Relaxed structures: amorphous Si59Na24Ba17 oxide

A learned potential made each cell by melting and quenching, and DFT then relaxed it at 0 K.

A cell of the glass, with its volume free (Ba7Na10O60Si24), relaxed in r2SCAN+rVV10:
101
Lattice="11.7154 0 0 0 11.7154 0 0 0 11.7154" pbc="T T T"
O 5.128 10.45 0.025
O 4.893 1.284 0.223
O 0.966 2.848 0.204
O 1.787 7.129 0.235
Si 3.381 6.854 0.446
O 9.682 10.837 0.371
Si 0.972 1.309 0.494
Ba 6.164 4.014 0.53
Si 0.381 6.318 0.585
Ba 10.195 3.584 0.68
O 2.631 10.025 0.827
Na 9.078 8.62 0.856
Si 5.28 11.669 1.101
O 11.244 0.984 1.245
O 11.007 7.357 1.162
O 2.024 0.772 1.607
Si 10.003 0.048 1.671
O 6.762 11.658 1.682
O 0.834 5.265 1.806
O 3.677 7.117 2.019
Si 2.667 11.084 2.135
Na 1.073 8.617 2.174
O 8.94 1.083 2.272
O 4.247 11.44 2.326
O 6.697 2.523 2.439
Si 7.358 1.127 2.663
O 5.631 5.277 2.667
O 10.393 10.833 2.939
Si 4.33 6.052 3.074
O 8.72 8.746 3.093
O 10.064 3.95 3.23
Si 1.435 5.403 3.339
O 1.881 10.481 3.365
O 3.048 5.065 3.458
Ba 10.119 6.682 3.641
O 1.052 6.877 3.842
Na 0.348 0.554 3.9
Si 9.609 9.753 3.958
Na 6.522 3.798 4.127
O 7.114 0.677 4.218
O 0.785 4.195 4.251
O 4.663 7.011 4.351
Si 10.944 3.609 4.524
O 10.8 9.031 4.738
O 8.662 10.489 5.108
O 11.053 2.18 5.227
Si 7.347 11.407 5.478
Ba 1.375 8.77 5.605
O 6.05 10.366 5.644
Na 2.947 4.015 5.701
O 10.397 4.695 5.712
O 7.75 4.896 5.924
Si 4.362 7.057 5.906
Na 7.727 8.415 6.097
O 5.333 3.801 6.165
O 2.975 6.314 6.221
O 4.16 8.622 6.294
Si 9.212 5.371 6.577
Si 6.299 4.907 6.727
O 5.665 6.44 6.697
O 9.281 6.945 6.679
O 7.561 0.424 6.871
Si 5.172 9.769 6.892
Na 9.726 1.167 7.082
Na 11.64 3.279 7.4
Na 6.093 2.018 7.539
O 4.133 10.892 7.499
O 1.667 4.567 7.674
Si 2.131 6.115 7.701
O 0.949 7.217 7.675
O 6.129 9.075 7.954
O 9.375 4.715 8.092
O 6.752 4.756 8.297
O 1.662 11.336 8.41
O 11.438 1.431 8.668
O 3.252 6.338 8.839
Na 7.33 10.647 8.794
Si 3.218 11.175 8.817
O 8.155 2.63 8.948
Si 8.13 4.272 9.092
Ba 10.612 7.216 9.176
Si 0.429 0.214 9.372
O 3.792 0.81 9.5
Ba 5.523 6.949 9.472
O 11.135 10.653 9.716
O 8.875 0.199 9.802
O 6.414 0.877 9.795
O 3.324 9.96 9.879
O 4.941 3.093 10.019
Si 7.933 1.495 10.136
Ba 2.404 4.055 10.159
O 8.963 9.227 10.156
Si 4.993 1.55 10.317
Si 9.669 10.622 10.441
O 8.172 4.977 10.503
O 1.144 0.451 10.836
O 11.615 5.519 10.999
O 4.128 8.11 11.408
Si 3.745 9.671 11.409
O 8.128 2.149 11.539
O 4.032 5.532 11.592

A cell of the glass, with its volume free (Ba7Na10O60Si24), relaxed in r2SCAN+rVV10:
101
Lattice="11.3812 0 0 0 11.3812 0 0 0 11.3812" pbc="T T T"
Na 8.417 3.568 0.023
O 10.511 6.229 0.05
O 4.745 6.854 0.047
Si 2.534 3.882 0.136
O 6.944 11.065 0.329
O 3.615 1.069 0.422
O 4.047 4.373 0.395
O 2.363 7.932 0.876
Ba 10.858 1.601 1.239
Si 3.918 7.502 1.324
O 8.235 1.823 1.439
O 2.031 2.915 1.358
Na 5 10.958 1.428
Na 6.086 3.096 1.462
O 10.425 8.471 1.462
Si 7.696 0.296 1.612
Si 2.782 1.505 1.78
O 4.682 8.796 1.816
O 9.144 10.781 1.87
O 1.808 0.384 2.27
O 3.565 6.296 2.343
Na 1.028 6.108 2.429
Si 9.341 9.26 2.444
Na 1.348 9.565 2.511
O 10.954 4.296 2.573
O 8.01 8.412 2.638
O 3.991 1.993 2.806
O 6.739 0.078 2.911
O 5.877 4.784 2.881
Si 4.607 5.565 3.429
O 10.226 9.438 3.823
Si 10.799 3.657 3.987
O 3.504 4.428 4.014
O 1.042 7.871 4.027
O 11.206 2.001 4.054
Ba 7.83 6.153 4.114
Ba 5.983 9.212 4.137
Si 3.759 2.861 4.172
O 4.984 6.727 4.453
O 9.351 3.967 4.684
Na 7.084 1.181 4.758
Si 11.08 8.34 4.753
O 2.505 2.129 4.92
O 5.054 2.553 5.136
O 0.562 3.921 5.213
Si 0.91 2.282 5.322
Na 2.968 7.344 5.28
O 10.156 7.179 5.359
Na 10.028 11.366 5.619
O 7.151 3.987 5.959
O 0.037 9.453 6.009
Si 8.731 3.419 6.145
O 7.142 7.757 6.08
O 6.137 10.992 6.118
O 8.755 1.834 6.168
O 2.745 9.414 6.28
Si 5.711 3.412 6.383
O 0.637 1.433 6.612
Na 11.071 5.45 6.561
Ba 3.737 0.33 6.7
O 4.695 4.576 6.779
Si 1.337 9.276 6.983
O 8.563 10.486 7.338
O 9.422 4.176 7.364
O 4.794 7.119 7.435
Si 6.367 7.653 7.48
Si 6.967 10.597 7.451
O 5.78 2.349 7.572
O 0.987 7.736 7.555
O 2.607 5.703 7.708
Ba 9.419 8.151 7.793
Si 4.241 5.671 7.873
O 6.267 9.208 8.071
O 1.179 10.31 8.241
Ba 10.13 1.743 8.567
Si 1.61 6.637 8.573
O 7.186 6.85 8.59
O 6.514 0.203 8.696
Si 6.436 1.786 8.995
Na 7.796 4.798 9.002
O 0.345 5.76 9.111
O 2.997 0.579 9.23
O 7.751 2.527 9.425
O 4.636 5.215 9.356
Si 1.635 11.051 9.628
O 2.499 7.388 9.69
O 5.161 2.013 10.005
O 2.632 2.936 10.191
O 0.494 0.509 10.31
Si 3.634 1.655 10.278
O 10.591 3.693 10.544
O 9.1 8.297 10.457
Si 11.334 5.085 10.608
O 0.306 8.397 10.592
O 2.392 9.923 10.56
Si 1.894 8.415 10.793
Ba 6.692 8.76 10.813
Si 5.124 5.315 10.923
O 6.603 4.849 11.138
O 1.443 5.05 11.347
Si 10.325 7.86 11.332

A cell of the glass, with its volume free (Ba7Na10O60Si24), relaxed in r2SCAN+rVV10:
101
Lattice="11.3921 0 0 0 11.3921 0 0 0 11.3921" pbc="T T T"
Si 11.057 4.938 0.038
Na 9.398 0.03 0.13
Si 2.297 3.212 0.11
Na 4.319 8.493 0.155
O 3.339 4.446 0.291
Si 4.982 4.599 0.398
Na 6.213 1.07 0.59
O 9.621 4.396 0.613
O 7.533 10.375 0.721
O 0.594 8.793 0.849
Si 8.968 2.994 1.166
O 0.256 5.928 1.203
O 2.4 2.129 1.301
Na 0.528 0.859 1.493
O 10.023 2.026 1.857
O 5.45 4.649 1.934
O 5.236 9.904 2.005
Si 6.911 9.986 2.116
O 4.971 1.901 2.265
O 7.813 3.416 2.253
O 9.703 7.377 2.29
Si 1.209 8.891 2.308
O 2.839 8.954 2.329
Si 3.453 1.672 2.492
O 7.593 5.986 2.49
Si 11.066 6.483 2.611
O 7.357 8.497 2.616
O 3.132 0.065 2.696
Si 6.804 4.598 2.85
Si 3.896 10.053 2.924
O 0.549 10.253 2.916
Si 8.314 7.271 3.187
O 0.767 7.603 3.177
O 7.179 11.03 3.35
O 10.868 5.417 3.742
O 2.698 2.402 3.769
Na 6.091 2.099 4.191
O 9.654 10.795 4.158
Si 11.25 10.851 4.242
O 0.398 1.006 4.274
Ba 9.949 3.204 4.329
O 6.559 4.362 4.393
O 4.252 9.714 4.46
O 8.433 7.354 4.749
Si 8.143 11.321 4.672
Si 1.786 1.682 4.873
Na 6.602 8.703 4.915
O 8.195 1.487 5.013
Na 0.936 6.578 5.274
O 2.619 0.486 5.546
O 0.3 9.984 5.509
O 1.165 2.759 5.897
Na 9.46 8.963 5.885
O 7.653 10.417 5.898
O 2.59 5.128 6.026
Si 4.016 9.14 6.009
O 5.09 1.517 6.127
O 2.449 8.64 6.146
O 5.066 8.006 6.282
Ba 5.106 5.407 6.521
Si 3.88 0.644 6.595
Si 1.438 4.233 6.646
O 0.024 4.944 6.761
Si 1.145 9.411 6.794
Na 7.136 1.47 6.978
O 4.26 10.47 6.985
O 0.149 8.167 7.338
O 3.069 1.306 7.887
O 9.986 10.202 7.872
O 1.512 10.409 7.933
Ba 9.21 5.303 8.004
O 1.956 3.739 8.162
Si 10.402 8.797 8.47
Ba 7.163 10.022 8.513
Ba 11.316 0.919 8.583
O 4.582 3.35 8.62
O 9.105 7.865 8.625
Si 3.089 2.713 8.669
O 6.812 5.907 8.839
O 4.194 6.535 8.845
O 7.163 2.858 8.896
Ba 1.773 6.725 9.131
O 9.773 3.042 9.15
O 8.63 0.651 9.308
Na 3.369 10.848 9.306
Si 8.515 2.206 9.641
Si 5.692 2.551 9.567
Si 5.612 6.687 9.576
O 5.446 0.987 9.69
O 11.213 8.747 9.881
O 6.073 8.191 10.024
O 10.808 5.768 10.103
O 2.658 2.334 10.182
O 2.415 9.163 10.448
Si 0.91 9.583 10.816
O 0.42 11.115 10.919
O 5.622 3.317 11.018
O 5.426 6.007 11.137
Ba 8.389 7.277 11.127
O 8.235 2.267 11.286
O 0.785 3.738 11.326

A cell of the glass, with its volume free (Ba7Na10O62Si25), relaxed in r2SCAN+rVV10:
104
Lattice="11.646 0 0 0 11.646 0 0 0 11.646" pbc="T T T"
O 1.397 11.235 0.023
O 2.164 2.15 0.434
O 10.222 10.847 0.469
O 0.361 5.084 0.783
O 2.342 8.108 0.823
O 4.676 3.093 0.881
Si 1.743 0.738 1.101
O 9.236 8.584 1.464
O 6.219 10.171 1.517
Na 10.958 3.423 1.779
Si 9.679 10.054 1.801
O 6.594 1.161 1.916
Na 1.002 6.675 1.999
O 2.932 0.202 2.099
O 0.442 0.951 2.104
Si 6.94 11.366 2.447
Ba 7.069 3.629 2.476
O 8.52 10.939 2.575
Na 2.025 9.158 2.651
O 10.981 10.196 2.801
Na 4.615 1.957 2.879
O 9.282 4.989 2.933
Ba 7.936 7.391 3.289
Si 0.01 11.557 3.325
Si 2.905 11.528 3.738
O 3.799 10.191 3.94
O 6.284 11.142 3.927
O 1.372 11.032 4.03
O 8.425 2.082 4.087
O 1.759 7.542 4.101
Na 4.053 7.097 4.19
O 10.827 3.319 4.318
Si 10.112 4.877 4.301
O 5.929 5.616 4.274
O 11.477 5.81 4.258
O 5.814 8.495 4.252
O 10.765 0.713 4.39
O 3.294 1.158 4.554
Si 5.314 9.958 4.6
Si 9.868 2.045 4.706
O 5.499 3.048 4.789
Si 0.717 6.91 5.1
O 8.848 8.86 5.319
Si 5.357 4.548 5.356
O 9.265 5.127 5.63
O 3.719 4.937 5.691
Ba 1.915 2.988 5.77
O 11.311 7.848 5.94
Na 7.791 3.461 6.047
Ba 7.994 11.247 6.038
O 5.373 10.351 6.145
Na 4.856 1.129 6.166
O 9.57 1.928 6.336
O 1.471 6.051 6.326
Si 9.918 8.555 6.486
Ba 6.678 7.366 6.714
O 6.102 4.725 6.803
Si 3.059 5.977 6.819
O 3.875 7.32 6.817
O 10.405 10.047 7.104
O 0.043 3.119 7.353
Na 3.633 9.418 7.435
O 3.424 2.186 7.679
Si 10.478 2.187 7.701
O 9.244 7.739 7.68
Ba 10.655 5.623 7.894
O 10.853 0.7 8.226
O 2.931 5.157 8.253
O 4.351 11.523 8.432
O 6.992 11.568 8.39
Si 10.707 10.768 8.517
O 9.419 2.956 8.707
O 5.623 9.176 8.76
Si 3.454 1.177 8.889
Si 5.726 10.834 8.969
Ba 5.696 4.26 9.239
O 2.086 0.427 9.341
O 6.361 6.691 9.296
O 0.355 10.205 9.301
O 9.501 10.531 9.586
O 0.738 4.694 9.813
Si 2.245 5.253 9.755
Si 5.826 8.018 9.951
O 2.275 6.82 10.125
O 2.641 9.462 10.116
Si 1.641 10.733 10.135
O 4.086 1.91 10.246
Si 9.133 2.844 10.345
O 10.377 6.21 10.401
O 5.477 10.901 10.633
O 9.57 1.319 10.732
O 7.617 3.177 10.684
O 3.191 4.31 10.7
Na 9.234 8.009 10.748
O 4.515 7.86 10.876
Si 9.294 11.419 10.933
Si 2.893 8.065 11.006
O 6.935 8.71 10.989
O 10.261 3.691 11.143
Si 11.245 5.049 11.053
Na 6.209 1.51 11.39
O 7.791 11.212 11.44
Si 3.514 2.895 11.48
Si 6.566 10.174 11.596

A cell of the glass, with its volume free (Ba7Na10O60Si24), relaxed in r2SCAN+rVV10:
101
Lattice="11.8416 0 0 0 11.8416 0 0 0 11.8416" pbc="T T T"
Na 5.655 1.055 0.142
Si 7.621 8.387 0.127
Na 11.574 1.887 0.51
Si 8.25 3.122 0.463
O 9.789 3.192 0.721
O 7.438 4.545 0.669
Na 4.484 8.321 0.653
O 6.806 7.108 0.846
O 2.08 1.965 0.948
O 8.524 9.272 1.047
O 11.417 11.474 1.102
O 7.478 1.951 1.345
Ba 2.235 11.216 1.421
Si 7.196 5.763 1.752
O 6.412 11.619 2.213
O 9.098 0.024 2.259
Na 10.232 4.698 2.33
Si 7.701 0.769 2.444
O 5.79 5.312 2.463
Si 10.711 11.536 2.538
O 8.416 6.032 2.708
O 4.174 10.158 2.792
Na 2.727 2.807 2.894
O 11.277 1.051 3.318
Si 5.518 10.774 3.388
Ba 8.706 8.652 3.469
O 10.847 10.253 3.489
O 5.33 2.784 3.61
Si 5.113 4.458 3.719
O 3.542 4.703 3.709
O 2.102 0.671 3.754
O 7.552 1.396 3.942
O 6.405 9.647 4.102
Si 0.73 1.247 4.284
O 5.236 0.228 4.483
Si 6.051 1.647 4.536
O 10.43 4.425 4.457
O 0.852 2.877 4.557
Na 8.268 5.035 4.924
Ba 5.053 7.533 4.941
O 5.766 4.955 5.096
Si 11.499 3.724 5.346
O 7.77 7.071 5.559
O 0.413 0.57 5.76
Na 2.826 11.473 5.757
Ba 11.222 9.907 5.974
O 6.225 2.124 6.075
O 2.706 6.961 6.192
O 8.757 9.458 6.191
Ba 3.341 4.423 6.324
O 0.554 4.79 6.269
O 10.883 2.674 6.459
Si 8.013 8.143 6.677
O 1.806 9.46 6.774
Si 11.19 1.151 6.926
O 9.963 0.165 6.982
O 7.868 4.093 7.145
Si 1.804 7.896 7.108
O 0.217 7.26 7.153
O 6.465 8.592 7.226
Si 6.629 3.028 7.379
O 10.127 5.363 7.42
Si 11.709 5.694 7.431
O 2.911 0.547 7.91
Ba 7.765 11.204 7.898
O 5.346 3.615 8.099
O 4.495 7.013 8.135
O 8.759 7.752 8.122
Si 9.055 4.46 8.214
O 0.24 1.041 8.291
O 1.935 3.019 8.349
O 7.315 1.901 8.392
Si 5.631 8.079 8.52
Si 1.785 1.381 8.651
O 2.148 7.82 8.767
O 0.382 5.162 8.896
Na 2.743 10.222 8.878
O 9.546 3.114 8.965
O 2.94 5.25 9.038
Na 4.753 1.423 9.099
O 4.986 9.409 9.152
Si 1.666 4.285 9.345
Si 3.313 6.835 9.311
O 8.467 5.426 9.409
Si 8.208 7.022 9.447
O 6.59 7.171 9.455
Si 8.492 1.995 9.582
O 9.045 0.574 9.94
O 6.008 11.633 10.096
O 1.94 1.236 10.282
Ba 5.477 4.724 10.525
Si 5.329 10.276 10.568
O 7.685 2.768 10.791
O 3.894 6.969 10.764
O 8.638 7.735 10.816
O 1.676 3.762 10.866
O 4.123 2.584 11.074
Si 2.549 2.386 11.334
O 6.393 9.24 11.31
O 3.966 10.377 11.393
Na 9.505 11.042 11.721

A cell of the glass, with its volume free (Ba7Na10O62Si25), relaxed in r2SCAN+rVV10:
104
Lattice="11.3649 0 0 0 11.3649 0 0 0 11.3649" pbc="T T T"
Si 8.432 0.229 0.129
O 1.921 4.178 0.091
Si 3.288 3.322 0.339
O 7.21 7.654 0.339
Si 7.028 5.987 0.445
O 2.933 1.758 0.516
O 4.97 8.931 0.458
O 7.347 10.391 0.488
O 8.443 5.352 0.745
O 2.538 8.515 0.777
O 11.3 2.581 1.057
O 8.504 1.173 1.51
O 11.29 8.504 1.501
Na 11.089 0.427 1.606
O 5.807 5.694 1.563
O 3.917 3.857 1.715
O 6.483 3.138 1.813
Si 1.427 8.663 1.958
Si 5.392 4.266 2.257
Na 3.619 0.382 2.528
Si 7.48 1.998 2.535
O 0.033 5.663 2.581
O 1.753 10.097 2.69
Na 0.879 3.518 2.792
Na 9.268 4.748 2.86
O 6.386 0.888 3.007
O 1.951 7.516 3
O 7.207 9.577 3.136
Ba 9.417 8.53 3.322
Ba 5.054 7.867 3.397
O 7.667 6.38 3.538
Si 1.156 6.199 3.573
O 8.273 2.746 3.67
O 2.385 5.113 3.717
O 5.004 4.462 3.84
Si 6.396 10.792 3.769
O 10.837 10.935 3.758
O 4.851 10.389 3.87
Si 0.998 10.626 4.063
O 1.946 0.545 4.39
Na 9.952 1.57 4.477
O 3.133 2.734 4.526
Si 3.498 4.338 4.619
O 0.445 2.698 4.936
O 0.596 6.604 5.046
Si 7.966 6.085 5.073
Si 1.821 1.976 5.183
O 9.552 5.629 5.23
O 1.146 9.533 5.276
O 7.017 11.172 5.285
O 3.557 8.265 5.632
O 7.937 7.629 5.746
O 6.996 5.193 5.945
Ba 6.373 2.792 5.991
O 3.62 4.809 6.107
Si 10.845 6.108 6.138
Na 4.899 10.417 6.072
Si 2.383 9.079 6.289
O 9.151 9.877 6.266
O 8.882 1.263 6.458
Si 8.168 11.223 6.459
O 2.01 1.672 6.801
O 10.33 7.567 6.823
Si 8.918 8.328 6.806
O 2.804 10.532 6.947
O 4.62 1.056 7.149
Ba 5.141 6.571 7.103
O 11.345 5.072 7.197
Na 11.248 10.04 7.19
O 5.825 8.939 7.274
Si 3.117 0.67 7.502
O 1.62 8.365 7.557
Ba 10.806 2.595 7.867
O 7.399 10.936 7.896
Na 2.078 5.266 8.008
O 8.26 8.449 8.286
Si 6.906 9.41 8.283
O 5.982 3.601 8.521
O 10.86 0.119 8.792
O 2.953 0.657 9.118
O 4.109 5.554 9.181
Si 1.554 8.267 9.191
Ba 5.687 1.164 9.557
Si 5.253 4.524 9.598
O 1.346 6.785 9.683
O 3.031 8.864 9.708
O 0.236 9.148 9.712
O 6.338 9.425 9.783
O 1.266 2.108 10.084
Si 11.12 10.697 10.128
O 10.835 4.036 10.229
O 8.047 1.252 10.358
O 6.39 5.401 10.435
Si 2.271 0.803 10.631
O 4.49 3.433 10.626
Na 3.013 6.29 11.01
Si 0.535 3.2 11.08
O 1.018 11.18 11.073
Na 8.886 3.263 11.219
Ba 10.64 6.512 11.176
Si 3.507 9.392 11.176
O 9.854 10.785 11.226
Si 6.531 9.088 11.347
O 3.501 10.98 11.255
